Relaxed surfaces of CaNi5Sb3 (Cmcm)

Miller indices refer to the conventional cell with roughly a = 4.0 Å, b = 13.0 Å, c = 12.2 Å. A slab's termination, or an adsorbate's site, needn't be the most stable one. Unless it was free, the lattice is the bulk crystal's, which may come from another functional.

A (010) slab (8 Ca, 40 Ni and 24 Sb atoms), relaxed in r2SCAN with the first 24 atoms held:
72
Lattice="7.9196 0 0 0 12.2564 0 0 0 27.8565" pbc="T T F"
Sb 0 0.574 12.317
Sb 3.96 0.574 12.317
Sb 0 5.554 12.317
Sb 3.96 5.554 12.317
Sb 1.98 9.192 12.613
Sb 5.94 9.192 12.613
Ni 0 7.874 13.351
Ni 3.96 7.874 13.351
Ni 0 10.51 13.351
Ni 3.96 10.51 13.351
Ni 1.98 0 13.928
Ni 5.94 0 13.928
Ni 1.98 6.128 13.928
Ni 5.94 6.128 13.928
Ni 0 1.746 14.506
Ni 3.96 1.746 14.506
Ni 0 4.382 14.506
Ni 3.96 4.382 14.506
Sb 1.98 3.064 15.244
Sb 5.94 3.064 15.244
Sb 0 6.702 15.54
Sb 3.96 6.702 15.54
Sb 0 11.682 15.54
Sb 3.96 11.682 15.54
Ni 0 0.524 7.721
Sb 0 3.064 7.672
Ni 0 5.604 7.721
Sb 1.999 6.805 8.843
Sb 5.921 6.805 8.843
Sb 1.999 11.58 8.843
Sb 5.921 11.58 8.843
Ni 1.829 1.819 8.896
Ni 6.091 1.819 8.896
Sb 3.96 3.064 8.946
Ni 1.829 4.31 8.896
Ni 6.091 4.31 8.896
Ni 3.96 0.605 9.854
Ni 3.96 5.523 9.854
Ni 0 0.535 9.983
Ni 0 5.593 9.983
Ca 0 9.192 10.047
Ca 3.96 9.192 10.043
Ni 1.99 6.895 11.409
Ni 5.93 6.895 11.409
Ni 1.99 11.49 11.409
Ni 5.93 11.49 11.409
Ca 1.948 3.064 11.657
Ca 5.972 3.064 11.657
Ca 1.948 9.192 16.2
Ca 5.972 9.192 16.2
Ni 1.99 0.767 16.447
Ni 5.93 0.767 16.447
Ni 1.99 5.362 16.447
Ni 5.93 5.362 16.447
Ca 0 3.064 17.809
Ca 3.96 3.064 17.813
Ni 0 6.663 17.873
Ni 0 11.721 17.873
Ni 3.96 6.733 18.003
Ni 3.96 11.651 18.003
Sb 3.96 9.192 18.911
Sb 1.999 0.676 19.013
Sb 5.921 0.676 19.013
Sb 1.999 5.452 19.013
Sb 5.921 5.452 19.013
Ni 1.829 7.947 18.961
Ni 6.091 7.947 18.961
Ni 1.829 10.438 18.961
Ni 6.091 10.438 18.961
Ni 0 6.652 20.136
Ni 0 11.733 20.136
Sb 0 9.192 20.185

A (041) slab (8 Ca, 40 Ni and 24 Sb atoms), relaxed in r2SCAN with the first 26 atoms held:
72
Lattice="3.9598 0 0 1.9799 25.3391 0 0 0 27.3851" pbc="T T F"
Ni 3.96 4.655 11.695
Ni 1.98 11.004 11.747
Sb 1.98 13.436 12.21
Ni 3.96 21.119 12.156
Ca 3.96 0.879 12.639
Ni 3.96 14.898 12.59
Sb 3.96 23.626 12.568
Ni 1.98 16.734 12.707
Ca 1.98 7.249 12.774
Sb 3.96 9.842 12.845
Ni 3.96 18.569 12.823
Sb 1.98 20.031 13.203
Ni 3.96 12.348 13.258
Ni 1.98 3.474 13.719
Ni 1.98 22.464 13.666
Sb 3.96 5.024 14.107
Ni 1.98 10.805 14.259
Sb 3.96 16.587 14.411
Ni 1.98 18.137 14.799
Ni 3.96 24.486 14.852
Sb 1.98 1.58 15.315
Ni 3.96 9.263 15.26
Ni 3.96 3.042 15.695
Sb 3.96 11.769 15.673
Ni 1.98 4.877 15.811
Ca 3.96 20.732 15.879
Ni 3.96 1.978 7.695
Sb 1.98 3.478 7.746
Sb 1.98 14.534 7.994
Ni 3.96 8.877 8.452
Ni 3.96 15.523 8.908
Ni 1.98 22.874 8.89
Sb 1.98 25.295 9.052
Sb 1.98 10.199 9.257
Ni 1.98 1.462 9.394
Ni 1.98 7.753 9.599
Sb 3.96 21.586 9.572
Ni 3.96 3.292 9.651
Ni 1.98 4.993 9.753
Ca 3.96 12.696 9.768
Sb 3.96 6.407 9.852
Ni 3.96 24.144 10.128
Ca 1.98 19.233 10.216
Ni 1.98 15.306 10.495
Ni 3.96 8.877 10.705
Sb 3.96 16.857 10.957
Ni 1.98 22.574 11.23
Sb 1.98 3.052 11.309
Ca 1.98 14.312 15.551
Ni 3.96 6.684 15.949
Sb 1.98 23.413 15.999
Sb 1.98 8.197 16.16
Ni 3.96 0.589 16.597
Ni 1.98 10.666 16.847
Ni 3.96 16.814 16.866
Sb 1.98 18.37 17.297
Ni 3.96 24.499 17.333
Ni 1.98 6.345 17.727
Sb 3.96 4.895 17.794
Ni 1.98 15.948 18.012
Ni 3.96 11.996 18.116
Ni 1.98 20.752 18.143
Ca 1.98 2.497 18.253
Ni 3.96 19.369 18.363
Ni 1.98 23.151 18.449
Ca 3.96 8.587 18.608
Ni 1.98 13.386 18.565
Sb 3.96 14.74 18.595
Sb 3.96 0.241 19.191
Sb 3.96 21.738 19.318
Sb 1.98 11.029 19.359
Ni 3.96 24.201 19.678

A (021) slab (4 Ca, 20 Ni and 12 Sb atoms), relaxed in r2SCAN with the first 14 atoms held:
36
Lattice="3.9598 0 0 1.9799 13.8352 0 0 0 25.7426" pbc="T T F"
Sb 3.96 13.488 10.609
Ni 3.96 1.163 10.651
Ni 3.96 11.013 10.704
Ni 1.98 12.663 11.874
Sb 3.96 3.217 12.047
Sb 1.98 10.128 12.034
Ni 1.98 4.815 12.077
Ca 3.96 7.585 12.547
Ni 3.96 11.384 13.196
Ca 1.98 1.347 13.845
Ni 3.96 4.118 14.315
Sb 1.98 5.716 14.345
Sb 1.98 12.64 14.357
Ni 1.98 10.105 14.518
Ni 1.98 8.258 7.955
Sb 3.96 9.734 8.41
Sb 3.96 2.629 8.473
Ca 1.98 12.302 8.5
Ni 1.98 1.167 8.739
Ni 3.96 7.397 9.302
Sb 1.98 6.111 9.885
Ni 3.96 4.664 10.016
Ni 1.98 8.707 10.161
Ni 1.98 2.991 10.358
Sb 3.96 9.259 15.664
Ni 3.96 11.82 15.712
Ni 1.98 7.732 15.798
Ni 3.96 5.884 16.047
Ni 1.98 4.197 16.337
Sb 3.96 2.716 16.398
Ni 1.98 13.815 16.53
Ni 1.98 1.465 16.963
Ni 3.96 7.752 17.58
Ca 1.98 10.439 17.813
Sb 1.98 6.248 17.909
Sb 3.96 13.018 17.927

A (114) slab (10 Ca, 50 Ni and 30 Sb atoms), relaxed in r2SCAN with the first 32 atoms held:
90
Lattice="6.7167 0 0 -2.0478 19.4756 0 0 0 26.3283" pbc="T T F"
Ni 2.274 6.647 11.027
Ni -0.032 5.012 11.17
Ni 0 7.713 11.229
Ni 2.334 17.451 11.229
Ni 0.032 10.415 11.288
Ni 4.443 8.779 11.431
Ni 5.518 0.412 11.503
Sb 0.09 2.543 11.473
Sb 4.593 6.251 11.675
Ca 3.401 12.047 11.663
Sb 3.291 15.25 12.273
Ni 4.608 17.427 12.314
Ni -1.107 14.534 12.526
Sb 0.211 16.711 12.567
Ca 2.149 0.439 13.177
Sb 0.956 6.235 13.165
Ni 0.032 12.074 13.337
Ni 1.107 3.706 13.408
Sb 5.46 9.943 13.366
Ni 5.518 2.071 13.551
Ni 5.549 4.773 13.61
Ni 1.167 14.51 13.61
Ni 5.581 7.474 13.67
Ni 3.276 5.839 13.812
Ni 2.303 16.947 13.884
Sb 3.591 19.078 13.854
Ca 2.233 9.106 14.044
Sb 3.426 3.31 14.056
Sb 2.124 12.31 14.654
Ni 3.441 14.486 14.695
Ni 4.443 11.594 14.907
Sb -0.956 13.771 14.948
Sb 0.755 1.681 7.389
Sb 4.585 3.171 7.585
Sb 3.278 12.013 8.128
Ni 3.109 1.292 8.184
Ni 2.233 3.559 8.22
Ca 4.442 6.344 8.579
Sb 1.354 15.888 8.601
Ni 2.325 18.137 8.696
Ni 1.464 8.068 8.907
Ni 5.464 1.073 8.973
Sb 1.168 5.613 8.98
Ni 3.542 9.719 9.036
Ni -0.146 3.421 9.102
Sb -0.759 9.185 9.138
Ni 1.273 10.922 9.23
Ni 1.704 13.494 9.191
Ni 5.356 11.575 9.347
Ca 4.67 14.974 9.351
Ni 1.103 1.036 9.81
Sb 4.504 18.292 9.778
Ni 0.05 17.39 10.143
Sb 3.347 0.158 10.308
Ca 3.433 3.361 10.777
Sb -0.001 12.864 10.905
Sb 2.117 9.18 10.959
Ni 1.167 15.069 10.989
Sb -0.208 3.269 15.532
Sb 4.479 6.925 15.728
Ni 5.566 9.204 15.665
Ca -1.119 16.961 15.686
Ni 6.483 0.715 15.938
Ni -0.03 11.508 15.905
Ni 2.299 18.659 15.886
Ni 4.331 1.865 16.033
Ni 4.382 4.48 16.155
Ni 1.169 13.91 16.245
Sb 2.188 0.426 16.281
Ni 2.149 3.048 16.298
Sb 2.295 16.157 16.282
Ca 1.315 6.039 16.43
Ni 3.191 8.546 17.099
Ni 2.115 11.462 17.086
Sb 0.901 9.182 17.191
Sb 4.411 10.731 17.414
Ni 5.397 8.362 17.927
Ca 4.37 14.008 17.875
Ni 3.655 17.357 17.896
Ni 0.981 18.022 17.906
Ni 3.964 6.368 17.986
Ni 0.621 15.521 18.013
Sb 5.018 0.233 18.145
Ni -1.294 19.188 18.149
Ni 2.921 1.57 18.296
Sb 3.234 4.029 18.402
Ni -0.127 11.068 18.35
Ca 0.144 2.684 18.553
Sb 1.037 13.168 18.66
Sb -0.979 16.929 19.142

A (112) slab (8 Ca, 40 Ni and 24 Sb atoms), relaxed in r2SCAN with the first 28 atoms held:
72
Lattice="6.7167 0 0 2.3345 14.4045 0 0 0 27.7364" pbc="T T F"
Ni 7.852 9.847 11.567
Sb 5.76 11.184 11.634
Ni 2.274 5.55 11.761
Ca 4.483 8.183 11.753
Sb 4.293 0.823 12.009
Sb 4.593 4.958 12.237
Sb 0.956 3.482 12.442
Sb 1.257 7.618 12.669
Ca 1.066 0.257 12.926
Ni 3.276 2.89 12.917
Sb 2.124 11.662 13.045
Ni 6.748 12.998 13.112
Ni 6.685 5.617 13.402
Ni 4.443 11.502 13.787
Ni 5.549 3.226 13.949
Ni 6.717 10.429 13.949
Ni 2.274 9.356 14.111
Ni 4.414 0.836 14.497
Ni 6.685 7.859 14.786
Sb 4.593 9.196 14.853
Ni 1.107 3.562 14.981
Ca 3.316 6.196 14.973
Sb 5.46 13.239 15.229
Sb 3.426 2.971 15.456
Sb 6.506 1.494 15.662
Sb 6.806 5.63 15.889
Ni 2.108 0.903 16.137
Ca 2.233 12.674 16.145
Ni 0.094 0.138 7.957
Ni 1.335 7.423 7.98
Ni 4.549 13.252 8.057
Sb 6.994 13.236 8.15
Ni 6.901 4.77 8.428
Ni 2.461 12.013 8.444
Sb 5.902 2.567 8.605
Ca 5.436 10.355 8.6
Sb 5.818 6.963 8.865
Ni 3.54 7.635 9.047
Sb 2.38 5.42 9.161
Sb 2.138 9.666 9.163
Ca 2.582 2.208 9.586
Ni 4.686 4.697 9.611
Ni 5.481 0.509 9.939
Sb 3.3 13.655 10.095
Ni 1.233 7.54 10.281
Ni 5.716 13.487 10.431
Ni 7.87 12.363 10.695
Ni 6.738 5.316 10.828
Ni 3.386 11.176 10.855
Ni 5.604 2.837 11.175
Sb 7.662 9.68 16.327
Ni 5.483 11.058 16.401
Ni 5.556 3.656 16.625
Ni 4.591 0.079 16.907
Ni 3.39 9.726 16.936
Ni 5.562 8.386 17.083
Ni 7.844 7.296 17.377
Ni 3.66 2.166 17.833
Ni 4.87 13.259 17.783
Ni 5.688 6.015 18.103
Sb 3.473 7.165 18.106
Ni 6.031 1.664 18.212
Ca 1.58 4.226 18.28
Ni 2.29 13.627 18.622
Sb 1.649 1.036 18.711
Ni 1.932 9.192 18.738
Sb 3.454 11.44 18.884
Sb 5.028 3.827 19.113
Ni 4.438 9.194 19.122
Ca 6.733 11.25 19.077
Sb 4.471 0.005 19.432
Sb 6.588 7.95 19.543

A (001) slab (4 Ca, 20 Ni and 12 Sb atoms), relaxed in r2SCAN:
36
Lattice="6.7167 0 0 -2.3345 7.5677 0 0 0 27.2764" pbc="T T F"
Sb 0.785 0.252 7.822
Ca 1.62 6.649 8.011
Ni 0.102 2.338 9.011
Ni -0.96 5.725 9.047
Ni 2.307 0.725 9.791
Sb 4.632 1.54 9.885
Sb 3.494 5.091 9.922
Ni 1.113 4.514 10.014
Ni 4.38 7.562 10.467
Ni -1.123 3.801 10.703
Sb 0.989 2.302 11.285
Sb -0.178 6.255 11.295
Ni 2.181 6.889 11.344
Ni 3.29 3.067 11.456
Ni 5.521 1.688 12.271
Ni 4.385 5.507 12.279
Sb 4.406 3.429 13.646
Ca 1.341 4.564 13.562
Sb 3.239 7.213 13.63
Ca 2.508 0.78 13.715
Ni 5.552 1.723 14.997
Ni 4.354 5.472 15.005
Ni 2.123 6.85 15.82
Ni 3.349 3.106 15.932
Sb 0.989 2.471 15.982
Sb -0.178 6.086 15.992
Ni 0.045 0.017 16.573
Ni 5.547 3.778 16.81
Ni 2.28 0.73 17.262
Sb 4.661 1.307 17.354
Sb 3.465 5.324 17.391
Ni 1.14 4.509 17.485
Ni 0.208 1.941 18.23
Ni -1.065 6.122 18.265
Ca 2.787 2.865 19.266
Sb -0.382 4.036 19.454
